Relaxed surfaces of Si2Cl2O3 (P321)

Miller indices refer to the conventional cell with roughly a = 5.0 Å, c = 7.4 Å. A slab's termination, or an adsorbate's site, needn't be the most stable one. Unless it was free, the lattice is the bulk crystal's, which may come from another functional.

A (0001) slab (4 Cl, 6 O and 4 Si atoms), relaxed in r2SCAN+rVV10:
14
Lattice="4.9669 0 0 -2.4835 4.3015 0 0 0 26.3792" pbc="T T F"
Cl 2.483 1.434 6.855
Si 2.483 1.434 8.874
O 1.987 0 9.414
O -0.994 1.721 9.414
O 1.49 2.58 9.414
Si 0 2.868 9.955
Cl 0 2.868 11.974
Cl 2.483 1.434 14.405
Si 2.483 1.434 16.424
O 1.987 0 16.965
O -0.994 1.721 16.965
O 1.49 2.58 16.965
Si 0 2.868 17.505
Cl 0 2.868 19.525

A (0001) slab (6 Cl, 9 O and 6 Si atoms), relaxed in r2SCAN+rVV10 with the first 7 atoms held:
21
Lattice="4.9669 0 0 -2.4835 4.3015 0 0 0 33.9191" pbc="T T F"
Cl 2.483 1.434 14.4
Si 2.483 1.434 16.419
O 1.986 0 16.96
O -0.993 1.72 16.96
O 1.49 2.581 16.96
Si 0 2.868 17.5
Cl 0 2.868 19.519
Cl 2.483 1.434 6.855
Si 2.483 1.434 8.874
O 1.987 0 9.414
O -0.994 1.721 9.414
O 1.49 2.58 9.414
Si 0 2.868 9.955
Cl 0 2.868 11.974
Cl 2.483 1.434 21.945
Si 2.483 1.434 23.964
O 1.987 0 24.505
O -0.994 1.721 24.505
O 1.49 2.58 24.505
Si 0 2.868 25.045
Cl 0 2.868 27.065
